Relaxed surfaces of Pd2MnIn (Fm-3m)

Miller indices refer to the conventional cell with roughly a = 6.4 Å. A slab's termination, or an adsorbate's site, needn't be the most stable one. Unless it was free, the lattice is the bulk crystal's, which may come from another functional.

A (110) slab (5 In, 5 Mn and 10 Pd atoms, net moment 22.8 μB), relaxed in r2SCAN:
20
Lattice="4.5087 0 0 0 6.3763 0 0 0 23.3574" pbc="T T F"
In 0 3.188 6.999
Mn 0 0 7.206
Pd 2.254 1.638 7.319
Pd 2.254 4.738 7.319
In 2.254 0 9.449
Pd 0 1.628 9.408
Pd 0 4.748 9.408
Mn 2.254 3.188 9.453
Mn 0 0 11.679
Pd 2.254 1.586 11.679
In 0 3.188 11.679
Pd 2.254 4.79 11.679
In 2.254 0 13.908
Pd 0 1.628 13.949
Mn 2.254 3.188 13.905
Pd 0 4.748 13.949
Pd 2.254 1.638 16.038
Pd 2.254 4.738 16.038
Mn 0 0 16.151
In 0 3.188 16.358

A (331) slab (16 In, 16 Mn and 32 Pd atoms, net moment 73.5 μB), relaxed in r2SCAN:
64
Lattice="4.5087 0 0 0 19.653 0 0 0 26.0426" pbc="T T F"
Mn 0 19.521 7.361
In 0 16.439 7.728
Pd 2.254 17.992 7.742
In 2.254 6.632 7.802
Pd 0 8.067 7.823
Pd 0 5.177 8.419
Pd 2.254 15.051 8.424
Mn 2.254 3.632 8.625
Mn 0 13.484 8.691
Pd 0 2.113 9.029
Pd 2.254 11.958 9.146
In 2.254 0.595 9.21
In 0 10.396 9.156
Pd 2.254 8.84 9.669
Pd 0 18.579 9.768
Mn 0 7.238 10.17
Mn 2.254 17.065 10.154
Pd 2.254 5.687 10.49
Pd 0 15.567 10.469
In 0 4.139 10.876
In 2.254 13.987 10.884
Pd 2.254 2.567 11.177
Pd 0 12.361 11.204
Mn 0 1.017 11.547
Mn 2.254 10.837 11.556
Pd 2.254 19.164 11.835
Pd 0 9.361 11.857
In 2.254 7.797 12.25
In 0 17.622 12.332
Pd 0 6.236 12.672
Pd 2.254 16.065 12.673
Mn 2.254 4.651 13.028
Mn 0 14.485 13.014
Pd 0 3.071 13.369
Pd 2.254 12.9 13.371
In 2.254 1.514 13.711
In 0 11.338 13.793
Pd 2.254 9.775 14.186
Pd 0 19.625 14.208
Mn 0 8.299 14.486
Mn 2.254 18.119 14.496
Pd 2.254 6.775 14.839
Pd 0 16.569 14.866
In 0 5.149 15.158
In 2.254 14.997 15.167
Pd 2.254 3.569 15.573
Pd 0 13.449 15.552
Mn 0 2.071 15.889
Mn 2.254 11.898 15.873
Pd 2.254 0.557 16.275
Pd 0 10.296 16.374
In 0 18.541 16.832
Pd 0 7.178 16.897
In 2.254 8.74 16.887
Pd 2.254 17.023 17.013
Mn 2.254 5.652 17.351
Mn 0 15.504 17.418
Pd 0 4.085 17.618
Pd 2.254 13.959 17.623
Pd 2.254 11.069 18.22
In 0 12.504 18.241
Pd 0 1.144 18.3
In 2.254 2.696 18.315
Mn 2.254 19.268 18.682

A (111) slab (3 In, 3 Mn and 6 Pd atoms, net moment 13.6 μB), relaxed in r2SCAN with the first 4 atoms held:
12
Lattice="4.5087 0 0 -2.2544 3.9047 0 0 0 24.4637" pbc="T T F"
Mn 0 2.603 10.851
Pd 2.254 1.302 11.772
In 0 0 12.692
Pd 0 2.603 13.612
Mn 0 0 7.346
Pd 0 2.603 8.171
In 2.254 1.302 8.91
Pd 0 0 9.976
Mn 2.254 1.302 14.459
Pd 0 0 15.465
In 0 2.603 16.466
Pd 2.254 1.302 16.966

A (211) slab (8 In, 8 Mn and 16 Pd atoms, net moment 37 μB), relaxed in r2SCAN:
32
Lattice="4.5087 0 0 0 11.0441 0 0 0 23.4509" pbc="T T F"
In 2.254 5.582 7.17
Mn 2.254 11.023 7.324
Pd 2.254 8.306 7.406
Pd 2.254 2.89 7.452
In 0 1.761 8.283
Pd 0 4.569 8.446
Mn 0 7.32 8.391
Pd 0 10.049 8.431
Pd 2.254 0.974 9.803
Pd 2.254 6.462 9.814
Mn 2.254 3.723 9.865
In 2.254 9.247 9.875
Pd 0 2.68 10.984
In 0 5.45 11.039
Pd 0 8.19 11.027
Mn 0 11.017 11.024
In 2.254 1.913 12.412
Mn 2.254 7.39 12.427
Pd 2.254 10.216 12.424
Pd 2.254 4.683 12.467
Pd 0 0.901 13.637
Mn 0 3.639 13.586
Pd 0 6.388 13.648
In 0 9.16 13.576
Pd 2.254 2.794 15.005
Pd 2.254 8.358 15.02
Mn 2.254 0.043 15.06
In 2.254 5.602 15.168
Pd 0 4.473 15.999
Pd 0 10.1 16.045
Mn 0 7.384 16.127
In 0 1.781 16.281
